Relaxed crystal structures

Na3Mn4Sb4 (P4mm), relaxed in r2SCAN:
{"group": "P4mm", "cell": {"a": 6.154, "c": 7.638}, "sites": [["Mn", "4d", 0.246, 0.246, 0], ["Sb", "1a", 0, 0, 0.2261], ["Sb", "1b", 0.5, 0.5, 0.2195], ["Sb", "2c", 0.5, 0, 0.781], ["Na", "1b", 0.5, 0.5, 0.6483], ["Na", "2c", 0.5, 0, 0.365]]}

Sr2Mn2CuSb4 (P4mm), relaxed in r2SCAN:
{"group": "P4mm", "cell": {"a": 4.548, "c": 11.286}, "sites": [["Mn", "2c", 0.5, 0, 0], ["Sb", "1a", 0, 0, 0.1425], ["Sr", "1b", 0.5, 0.5, 0.2697], ["Cu", "1a", 0, 0, 0.3717], ["Sb", "2c", 0.5, 0, 0.4989], ["Sr", "1a", 0, 0, 0.7271], ["Sb", "1b", 0.5, 0.5, 0.8595]]}

Sr2Mn2PdSb4 (P4mm), relaxed in r2SCAN:
{"group": "P4mm", "cell": {"a": 4.512, "c": 11.578}, "sites": [["Mn", "2c", 0.5, 0, 0], ["Sb", "1a", 0, 0, 0.1399], ["Sr", "1b", 0.5, 0.5, 0.2686], ["Pd", "1a", 0, 0, 0.3732], ["Sb", "2c", 0.5, 0, 0.505], ["Sr", "1a", 0, 0, 0.7317], ["Sb", "1b", 0.5, 0.5, 0.8607]]}

LiSr2Mn2Sb4 (P4mm), relaxed in r2SCAN:
{"group": "P4mm", "cell": {"a": 4.561, "c": 11.432}, "sites": [["Mn", "2c", 0.5, 0, 0], ["Sb", "1a", 0, 0, 0.1404], ["Sr", "1b", 0.5, 0.5, 0.2738], ["Li", "1a", 0, 0, 0.3774], ["Sb", "2c", 0.5, 0, 0.5072], ["Sr", "1a", 0, 0, 0.7282], ["Sb", "1b", 0.5, 0.5, 0.8614]]}

Sr2Mn2RhSb4 (P4mm), relaxed in r2SCAN:
{"group": "P4mm", "cell": {"a": 4.515, "c": 11.414}, "sites": [["Mn", "2c", 0.5, 0, 0], ["Sb", "1a", 0, 0, 0.144], ["Sr", "1b", 0.5, 0.5, 0.263], ["Rh", "1a", 0, 0, 0.3806], ["Sb", "2c", 0.5, 0, 0.4998], ["Sr", "1a", 0, 0, 0.7226], ["Sb", "1b", 0.5, 0.5, 0.8588]]}

Ca2Mn2PdSb4 (P4mm), relaxed in r2SCAN:
{"group": "P4mm", "cell": {"a": 4.407, "c": 11.392}, "sites": [["Mn", "2c", 0.5, 0, 0], ["Sb", "1a", 0, 0, 0.1444], ["Ca", "1b", 0.5, 0.5, 0.2813], ["Pd", "1a", 0, 0, 0.3746], ["Sb", "2c", 0.5, 0, 0.5169], ["Ca", "1a", 0, 0, 0.739], ["Sb", "1b", 0.5, 0.5, 0.8538]]}

Ba2Mn2PdSb4 (P4mm), relaxed in r2SCAN:
{"group": "P4mm", "cell": {"a": 4.638, "c": 11.781}, "sites": [["Mn", "2c", 0.5, 0, 0], ["Sb", "1a", 0, 0, 0.1348], ["Ba", "1b", 0.5, 0.5, 0.2579], ["Pd", "1a", 0, 0, 0.3743], ["Sb", "2c", 0.5, 0, 0.4949], ["Ba", "1a", 0, 0, 0.7253], ["Sb", "1b", 0.5, 0.5, 0.8686]]}

Li5Mn4Sb4 (P4mm), relaxed in r2SCAN:
{"group": "P4mm", "cell": {"a": 6.365, "c": 6.654}, "sites": [["Mn", "4d", 0.2467, 0.2467, 0], ["Li", "4d", 0.2632, 0.2632, 0.4873], ["Sb", "1a", 0, 0, 0.2537], ["Sb", "1b", 0.5, 0.5, 0.2257], ["Sb", "2c", 0.5, 0, 0.7537], ["Li", "1a", 0, 0, 0.72]]}

Na5Mn6Sb4As2 (Cmm2), relaxed in r2SCAN:
{"group": "Cmm2", "cell": {"a": 6.058, "b": 18.177, "c": 7.438}, "sites": [["Mn", "8f", 0.254, 0.0847, 0], ["Mn", "4c", 0.25, 0.25, 0.003], ["Sb", "2a", 0, 0, 0.2258], ["As", "4e", 0, 0.3318, 0.2], ["Sb", "2b", 0, 0.5, 0.7731], ["Sb", "4e", 0, 0.1666, 0.7709], ["Na", "4e", 0, 0.3349, 0.6239], ["Na", "2b", 0, 0.5, 0.352], ["Na", "4e", 0, 0.1678, 0.3431]]}

Na5Mn6Sb4As2 (Cm), relaxed in r2SCAN:
{"group": "Cm", "cell": {"a": 18.32, "b": 6.081, "c": 7.404, "beta": 90.97}, "sites": [["Mn", "4b", 0.0833, 0.2478, 0], ["Mn", "4b", 0.2569, 0.2495, 0.0085], ["Mn", "4b", 0.4145, 0.2526, 0], ["Sb", "2a", 0.0012, 0, 0.2285], ["As", "2a", 0.3374, 0, 0.2077], ["Sb", "2a", 0.6709, 0, 0.2291], ["Sb", "2a", 0.4984, 0, 0.7771], ["Sb", "2a", 0.1698, 0, 0.7811], ["As", "2a", 0.8318, 0, 0.8043], ["Na", "2a", 0.3342, 0, 0.6408], ["Na", "2a", 0.6705, 0, 0.6582], ["Na", "2a", 0.4988, 0, 0.3573], ["Na", "2a", 0.1697, 0, 0.3547], ["Na", "2a", 0.8421, 0, 0.3816]]}
